Relaxed structures: amorphous La31Hf30Zr24Si15 oxide

A learned potential made each cell by melting and quenching, and DFT then relaxed it at 0 K.

A cell of the glass, with its volume free (Hf11La10O63Si5Zr8), relaxed in r2SCAN+rVV10:
97
Lattice="11.0322 0 0 0 11.0322 0 0 0 11.0322" pbc="T T T"
Hf 3.033 0.404 0.337
La 10.939 1.623 0.368
O 10.699 6.229 0.358
La 7.887 9.59 0.683
La 8.241 5.215 0.816
O 4.003 7.037 0.991
O 3.79 9.697 1.042
O 10.658 9 1.058
O 6.613 0.655 1.179
La 4.171 4.006 1.167
O 1.755 4.93 1.236
O 4.169 1.58 1.577
O 1.572 0.433 1.712
Si 0.317 5.561 1.719
Si 4.207 8.367 1.905
O 10.355 4.294 2.118
O 8.379 7.429 2.138
O 5.873 8.511 2.197
Si 5.665 1.401 2.257
O 6.181 2.98 2.322
O 6.458 5.901 2.529
O 10.783 1.547 2.937
O 0.449 6.68 2.87
Si 6.911 7.413 2.906
Zr 10.13 8.588 3.039
O 8.603 9.854 3.056
Si 0.951 0.456 3.211
O 3.422 8.107 3.302
O 5.477 0.615 3.644
O 4.154 4.519 3.577
O 0.48 9.993 3.678
Hf 10.065 3.216 3.921
Hf 6.192 4.401 3.93
O 8.315 4.102 4.047
O 2.146 0.801 4.248
La 2.291 5.871 4.47
O 6.917 7.778 4.471
O 0.003 4.612 4.894
O 9.841 7.808 4.917
La 7.009 10.239 4.859
La 2.754 9.558 5
O 5.916 2.885 5.113
La 3.801 2.153 5.236
O 8.155 1.404 5.513
O 10.702 2.137 5.581
O 2.401 3.917 5.639
O 6.464 5.565 5.55
O 4.936 9.129 5.696
La 8.991 5.73 5.835
O 1.245 7.88 6.046
Zr 5.55 7.22 6.244
O 3.544 6.806 6.438
O 8.859 10.022 6.509
Hf 10.428 8.738 6.617
O 5.546 0.7 6.684
Hf 6.786 2.246 6.742
O 0.317 10.667 6.659
Zr 9.626 0.827 6.788
Hf 0.878 3.322 6.756
O 2.437 1.715 7.307
O 6.768 8.344 7.391
O 2.798 9.734 7.402
O 7.745 3.964 7.518
O 10.446 4.543 7.465
O 9.398 7.306 7.547
O 5.09 3.287 7.71
Hf 2.285 7.747 7.852
O 10.849 1.871 8.24
La 5.146 10.027 8.199
Zr 1.546 0.062 8.26
O 8.197 1.578 8.27
O 1.96 3.913 8.415
O 5.92 6.159 8.378
O 0.586 8.93 8.537
Zr 9.412 3.459 8.797
Hf 3.56 2.648 8.94
Hf 7.783 7.368 8.855
O 3.909 8.037 8.998
Zr 6.375 4.292 9.109
O 3.582 0.572 9.362
O 1.395 6.678 9.404
O 8.34 5.536 9.49
O 6.73 10.589 9.719
O 3.656 4.916 10.003
O 9.111 8.43 9.966
O 5.449 2.55 10.08
Hf 1.513 4.807 10.136
Zr 4.844 6.755 10.22
Hf 7.202 1.342 10.345
O 7.993 3.266 10.349
O 10.797 3.752 10.288
O 1.231 11.013 10.253
Zr 10.973 8.099 10.382
O 6.561 7.823 10.454
O 2.491 2.581 10.76
O 8.989 0.65 11.012
O 6.037 5.131 10.972

A cell of the glass, with its volume free (Hf10La12O66Si5Zr9), relaxed in r2SCAN+rVV10:
102
Lattice="11.23 0 0 0 11.23 0 0 0 11.23" pbc="T T T"
O 8.916 8.321 0.146
O 0.249 9.628 0.065
O 10.22 4.893 0.555
O 6.309 1.519 0.754
La 9.154 2.855 0.919
Si 1.242 6.857 0.936
O 6.044 6.355 0.985
O 6.09 9.291 1.031
O 1.721 5.314 1.08
O 2.471 7.898 1.091
Zr 4.961 0.073 1.216
O 1.306 0.431 1.22
Si 5.869 4.751 1.318
Zr 4.512 8.079 1.277
La 8.594 6.548 1.635
La 8.412 10.429 1.654
La 2.307 2.614 1.763
O 7.249 4.182 1.921
O 0.142 7.21 2.092
O 4.569 4.508 2.207
O 11.188 3.021 2.498
O 3.844 9.828 2.5
La 1.013 9.447 2.55
O 4.239 1.251 2.745
O 8.6 1.539 2.681
O 10.364 10.475 2.837
O 7.862 8.439 2.905
O 6.378 10.904 2.997
O 4.937 7.428 3.207
La 6.447 2.175 3.503
La 0.309 5.127 3.532
O 2.39 4.014 3.677
O 9.188 5.474 3.683
Hf 6.232 9.063 3.814
O 1.964 1.25 3.908
Zr 3.949 5.527 3.996
La 10.627 1.305 4.063
Zr 3.519 11.072 4.199
O 2.268 6.42 4.593
O 4.547 3.544 4.785
O 1.854 9.969 4.806
Hf 2.635 2.69 5.175
O 4.844 10.014 5.391
O 6.723 1.084 5.55
O 9.353 2.785 5.536
O 7.004 3.763 5.544
Hf 8.706 4.929 5.506
O 5.178 5.897 5.532
O 11.156 8.259 5.469
O 7.154 8.881 5.555
O 0.732 2.804 5.682
O 3.885 1.165 5.763
Si 0.652 9.692 5.896
O 10.684 10.772 5.884
O 10.666 5.102 6.154
Hf 5.328 4.122 6.599
O 3.152 4.273 6.746
O 8.189 6.496 6.683
La 9.142 8.91 6.692
La 1.445 6.833 6.798
Zr 5.377 0.212 6.945
Hf 7.86 2.121 6.885
La 5.598 7.676 6.944
Hf 10.745 3.259 7.209
O 1.234 9.33 7.371
O 8.569 4.005 7.54
O 3.399 7.676 7.606
O 7.431 0.26 7.825
O 5.935 2.452 7.809
O 9.703 1.658 7.91
O 1.516 2.843 8.16
O 5.684 5.402 8.167
O 5.338 9.756 8.238
Si 2.646 4.06 8.279
O 3.763 0.551 8.36
O 10.195 7.304 8.421
Zr 8.914 5.723 8.528
O 10.574 4.498 8.929
O 1.957 5.354 8.913
O 9.672 9.924 8.903
O 7.011 7.735 9.047
La 2.952 9.441 8.984
O 3.825 3.357 9.143
Hf 8.809 0.492 9.339
Hf 2.6 1.638 9.563
O 1.274 0.161 9.776
O 7.765 2.216 9.943
Zr 6.036 6.12 9.97
Hf 10.328 8.466 10.093
Zr 6.177 9.334 10.056
Hf 5.765 2.384 10.152
O 7.964 5.597 10.273
O 4.747 7.647 10.429
Zr 0.558 4.726 10.525
O 7.487 10.723 10.524
O 0.57 6.986 10.673
O 1.352 2.914 10.816
O 4.305 10.167 10.837
O 10.15 0.715 11.038
O 5.642 4.191 10.995
O 3.969 1.596 11.078
Si 0.423 0.025 11.165

A cell of the glass, with its volume free (Hf10La10O63Si6Zr8), relaxed in r2SCAN+rVV10:
97
Lattice="10.8489 0 0 0 10.8489 0 0 0 10.8489" pbc="T T T"
O 0.554 8.112 0.142
Si 1.782 7.084 0.445
O 5.566 0.635 0.549
O 3.409 3.879 0.456
O 9.214 6.534 0.557
O 0.274 3.42 0.719
O 2.943 8.241 0.748
O 5.579 8.513 1.099
O 7.846 9.903 1.132
O 1.286 5.742 1.18
O 9.082 1.67 1.258
O 0.786 0.751 1.431
O 4.266 6.098 1.441
O 3.244 1.604 1.832
O 5.69 3.863 1.765
Si 4.166 4.529 1.757
La 8.006 7.744 2.087
O 8.155 4.561 2.374
La 1.116 9.325 2.452
Zr 8.711 0.243 2.586
Si 1.8 1.431 2.55
La 10.494 4.35 2.824
Hf 4.408 7.744 2.802
O 9.783 9.323 2.903
La 5.135 0.642 2.991
Si 6.846 3.805 2.975
O 2.418 7.209 2.991
O 6.165 6.793 3.12
O 7.11 2.195 3.157
O 3.54 4.369 3.183
O 3.824 9.595 3.308
O 1.333 2.726 3.491
O 10.792 6.563 3.652
O 1.618 0.348 3.837
O 7.183 10.375 3.915
Si 1.504 6.727 4.202
O 9.602 0.966 4.268
O 6.523 4.4 4.444
O 4.032 1.816 4.647
O 8.048 7.598 4.695
Hf 3.129 3.509 4.921
O 4.45 7.403 4.925
O 9.975 3.514 5.017
O 1.246 8.159 5.018
O 1.927 5.465 5.083
Zr 6.243 6.496 5.166
Hf 0.326 1.691 5.265
Zr 9.989 7.696 5.34
La 7.91 2.31 5.433
La 3.042 9.781 5.631
Hf 7.399 9.635 5.768
O 5.487 10.413 6.12
O 9.415 9.42 6.179
O 1.746 2.863 6.323
O 4.152 4.483 6.32
O 1.053 0.226 6.63
O 10.404 6.432 6.668
O 6.614 8.065 6.713
O 7.887 0.366 7.024
O 9.984 1.821 6.986
O 6.548 5.558 6.965
O 5.692 2.04 7.093
La 2.625 6.217 7.331
Si 5.173 0.528 7.39
O 3.562 0.395 7.497
O 7.656 3.414 7.481
O 2.767 8.368 7.534
La 9.95 4.29 7.589
Hf 5.43 4.02 7.812
Zr 9.97 10.673 7.779
Zr 2.046 1.763 8.109
Hf 6.739 7.032 8.456
O 10.7 8.889 8.589
Zr 7.531 1.79 8.699
O 3.586 3.12 8.724
O 4.766 5.901 8.659
O 5.918 0.262 8.848
O 8.499 5.984 8.768
O 0.819 3.083 9.085
O 0.589 0.556 9.19
O 0.286 5.692 9.288
O 5.286 8.52 9.324
La 2.056 9.515 9.362
O 8.892 0.465 9.499
O 7.939 8.467 9.499
O 9.036 3.005 9.624
Hf 9.78 7.343 9.636
O 6.098 3.035 9.68
O 2.954 0.858 9.921
O 2.571 6.426 9.966
Hf 1.499 4.453 10.388
O 6.437 6.281 10.481
Zr 4.594 7.041 10.48
Hf 6.459 9.778 10.526
Hf 10.359 1.743 10.586
Zr 4.311 2.034 10.591
La 7.875 4.594 10.84

A cell of the glass, with its volume free (Hf11La12O66Si5Zr8), relaxed in r2SCAN+rVV10:
102
Lattice="11.2719 0 0 0 11.2719 0 0 0 11.2719" pbc="T T T"
O 0.007 0.087 0.149
O 7.034 6.732 0.083
O 5.925 0.466 0.238
Hf 5.963 2.565 0.177
Zr 7.686 8.543 0.165
O 3.647 8.926 0.613
O 4.637 4.069 0.779
La 8.38 4.998 0.907
O 10.525 3.805 1.074
O 7.808 2.617 1.3
La 0.392 6.838 1.296
La 5.015 6.894 1.252
O 9.24 8.331 1.482
Zr 10.314 10.073 1.508
O 6.334 8.799 1.734
O 0.713 9.03 1.719
La 4.708 10.683 1.868
O 5.475 2.076 2.298
O 9.046 0.162 2.42
O 2.675 1.946 2.643
O 7.001 5.847 2.645
Hf 4.022 3.467 2.653
O 2.145 4.614 2.857
O 2.467 7.283 2.881
Zr 7.432 1.362 2.969
O 4.428 5.512 3.107
La 11.212 3.732 3.242
O 0.633 0.464 3.264
O 10.895 6.091 3.276
O 6.421 10.931 3.381
Si 2.908 5.9 3.548
O 10.271 9.645 3.595
La 8.016 8.926 3.845
Si 2.023 1.1 3.853
O 9.436 2.105 3.86
O 8.74 4.504 4.1
Si 7.384 5.423 4.133
La 1.332 9.112 4.112
O 3.009 11.134 4.297
Zr 10.171 0.252 4.466
O 7.007 2.123 4.826
O 3.937 3.377 4.786
O 7.683 6.759 5.043
O 1.577 1.983 5.17
O 6.364 4.711 5.2
O 2.808 5.83 5.167
O 8.343 10.902 5.249
O 3.447 8.833 5.453
Hf 8.715 2.989 5.621
O 0.342 4.324 5.571
La 10.357 6.328 5.645
O 9.471 8.453 5.775
O 0.257 10.728 5.867
Zr 2.235 3.948 6.138
O 1.024 7.767 6.073
O 5.074 1.025 6.174
Zr 5.415 3.08 6.153
O 10.086 1.65 6.274
Zr 3.784 10.656 6.305
Hf 6.983 0.301 6.513
Zr 2.833 7.304 6.712
O 8.676 4.608 6.812
Hf 0.601 1.092 7.036
Hf 7.004 6.068 6.964
O 5.591 10.052 7.078
O 7.446 2.222 7.197
O 5.01 6.709 7.255
O 3.797 3.222 7.413
O 2.579 0.464 7.466
O 7.282 7.928 7.595
O 2.294 5.517 7.685
La 9.841 9.338 7.668
O 1.27 2.844 7.789
O 6.131 4.342 7.78
O 7.949 10.917 8.121
O 10.443 6.762 8.164
O 3.385 8.783 8.194
Hf 5.529 8.411 8.379
O 11.249 0.248 8.795
Hf 7.897 3.625 8.789
O 8.06 5.8 8.885
Hf 3.006 2.026 9.017
La 0.598 4.813 9.287
O 9.787 3.47 9.445
La 4.414 4.913 9.359
Si 9.338 6.712 9.366
O 4.831 2.252 9.748
O 8.966 8.247 9.737
O 4.583 7.205 9.935
O 1.1 9.409 9.922
O 7.673 1.876 9.958
O 2.462 3.654 9.991
O 6.301 9.384 10.003
Hf 7.22 11.205 10.005
Si 0.892 11 10.087
O 2.265 0.571 10.2
Hf 2.801 8.302 10.231
O 6.824 4.162 10.478
O 10.058 6.076 10.699
O 1.899 6.614 10.655
La 9.782 1.938 11.212
O 8.645 10.586 11.155

A cell of the glass, with its volume free (Hf10La10O63Si5Zr9), relaxed in r2SCAN+rVV10:
97
Lattice="10.976 0 0 0 10.976 0 0 0 10.976" pbc="T T T"
O 4.042 0.694 0.416
O 1.09 1.66 0.395
La 6.115 10.119 0.633
Zr 0.108 3.32 0.662
O 5.094 6.466 0.656
Hf 7.746 2.754 0.855
Zr 3.268 7.381 0.936
O 10.453 10.11 0.942
O 4.75 3.469 1.231
O 9.243 4.305 1.152
Hf 10.565 8.049 1.312
O 1.528 8.279 1.622
La 1.852 10.806 1.606
Zr 6.092 5.283 1.934
O 2.603 5.455 1.903
O 7.681 0.99 1.998
O 7.681 9.178 2.039
O 10.509 6.258 2.255
Hf 9.175 10.651 2.463
O 0.463 3.742 2.619
O 7.219 3.662 2.646
O 4.462 8.5 2.576
Hf 3.56 3.664 2.851
O 7.688 6.302 2.871
O 2.391 1.85 3.058
O 9.936 8.782 3.086
O 10.868 0.604 3.238
Zr 9.144 4.717 3.172
Hf 1.182 5.714 3.306
O 4.84 5.137 3.485
O 9.307 2.793 3.74
Zr 8.063 8.092 3.808
O 4.757 2.372 3.923
O 2.375 10.127 3.934
Si 4.893 9.033 4.018
O 5.032 10.664 4.129
La 7.128 1.749 4.226
Zr 0.314 2.275 4.158
O 8.354 10.53 4.34
O 2.314 4.346 4.388
O 1.9 7.273 4.358
Hf 3.465 0.967 4.533
O 10.618 5.171 4.656
O 6.258 8.437 4.674
Si 2.194 8.801 4.869
O 3.828 8.537 5.259
O 9.25 7.766 5.437
O 1.729 1.455 5.593
O 8.084 5.096 5.559
La 3.692 5.696 5.775
O 10.093 1.806 5.924
O 1.146 9.122 6.041
La 9.869 10.113 6.039
O 5.762 3.827 6.207
O 4.134 1.684 6.435
Zr 9.953 6.006 6.425
O 6.701 1.335 6.594
Si 6.873 5.063 6.621
O 5.881 6.357 6.653
Si 5.52 2.383 6.956
O 2.541 4.038 7.252
La 5.567 8.79 7.268
Hf 2.31 2.151 7.407
Si 10.023 2.493 7.394
O 9.866 4.093 7.484
O 0.7 6.196 7.547
O 7.716 9.873 7.512
O 3.389 9.538 7.879
O 3.487 6.485 7.976
O 8.998 6.883 8.015
O 0.45 2.031 8.155
O 7.25 4.772 8.168
O 8.933 1.657 8.273
La 1.435 8.342 8.338
O 10.298 9.506 8.295
O 5.597 2.488 8.552
Zr 7.161 0.681 8.682
Zr 2.085 5.216 8.973
Hf 8.533 8.603 9.038
O 3.168 1.502 9.086
O 5.523 10.562 9.084
O 6.642 7.891 9.245
La 5.446 5.819 9.371
Hf 3.511 10.511 9.61
La 9.074 5.242 9.685
O 3.628 4.177 9.809
La 10.556 0.38 9.865
O 1.602 10.085 10.04
O 0.431 4.531 10.092
O 8.155 10.41 10.083
O 2.224 6.831 10.26
Hf 4.575 2.432 10.432
O 6.532 1.623 10.632
O 9.54 7.575 10.59
O 4.019 9.019 10.937
O 9.47 2.194 10.966
O 6.918 4.49 10.975

A cell of the glass, with its volume free (Hf11La10O63Si5Zr8), relaxed in r2SCAN+rVV10:
97
Lattice="11.0596 0 0 0 11.0596 0 0 0 11.0596" pbc="T T T"
O 9.895 4.019 0.047
O 4.045 2.912 0.058
O 5.94 4.571 0.103
O 10.766 6.626 0.153
La 3.056 5.52 0.545
O 1.449 1.078 0.725
O 1.497 3.93 0.731
O 8.815 9.857 0.684
Zr 6.888 6.183 0.785
O 2.834 7.886 0.776
Zr 4.802 8.626 0.77
O 7.213 2.119 0.913
Zr 10.736 10.62 0.867
Hf 5.613 3.129 1.579
O 5.046 6.754 1.778
O 8.356 7.472 1.797
O 6.408 9.306 1.782
O 4.402 1.212 1.861
Si 8.003 9.103 1.869
O 0.263 8.878 2.003
Hf 10.465 6.769 2.186
O 4.062 4.315 2.407
O 9.993 0.474 2.485
La 8.994 2.742 2.529
O 1.321 6.421 2.538
O 3.691 9.779 2.502
La 2.312 2.711 2.59
O 6.752 4.976 2.586
O 9.404 5.127 2.675
Zr 2.111 8.26 2.741
Si 4.315 0.132 3.113
O 0.19 2.919 3.209
O 6.433 2.506 3.414
O 8.374 9.523 3.397
Hf 4.952 5.789 3.594
O 5.66 11.041 3.902
O 3.197 0.848 4.104
O 3.476 7.048 4.09
Hf 8.213 5.849 4.236
O 9.91 7.1 4.168
O 6.491 6.87 4.417
Zr 9.628 10.83 4.397
O 0.541 0.233 4.723
O 9.421 1.774 4.725
O 1.643 8.806 4.715
Si 6.337 3.24 4.842
O 4.979 4.149 4.888
La 6.386 9.281 4.935
O 2.223 3.287 5.042
O 7.766 4.026 5.04
Hf 0.397 2.28 5.114
Zr 2.336 10.651 5.691
O 4.035 9.248 5.817
O 9.906 9.346 5.819
O 8.007 10.994 5.912
Hf 3.809 2.408 6.04
Hf 2.85 7.654 5.962
Zr 10.294 7.468 6.138
O 6.064 2.391 6.216
O 8.642 6.293 6.255
O 10.615 3.474 6.451
O 1.659 1.39 6.649
O 4.063 0.535 6.66
O 3.442 5.826 6.652
La 8.575 2.311 6.87
O 1.043 6.967 6.887
O 6.917 8.831 7.249
O 1.582 9.798 7.414
Hf 8.742 9.998 7.523
La 1.377 4.378 7.599
O 3.569 3.294 7.713
O 10.01 0.52 7.789
Si 3.944 6.283 8.147
O 3.69 7.901 8.076
O 9.682 8.2 8.105
La 7.493 6.891 8.309
La 4.964 10.211 8.271
Hf 0.948 0.443 8.42
O 5.445 5.732 8.376
O 10.717 5.507 8.941
O 0.734 2.478 9.04
O 7.719 2.619 9.036
O 7.561 10.643 9.022
La 5.41 3.367 9.125
O 2.801 0.66 9.166
O 2.851 5.735 9.247
La 0.896 7.971 9.203
O 5.531 1.106 9.882
O 0.394 10.111 9.964
Zr 7.778 1.116 10.293
O 8.376 5.955 10.319
Si 9.949 5.464 10.363
O 6.064 7.574 10.579
O 4.265 10.028 10.578
Hf 3.681 0.914 10.857
Hf 0.3 2.629 10.896
O 9.794 1.264 10.988
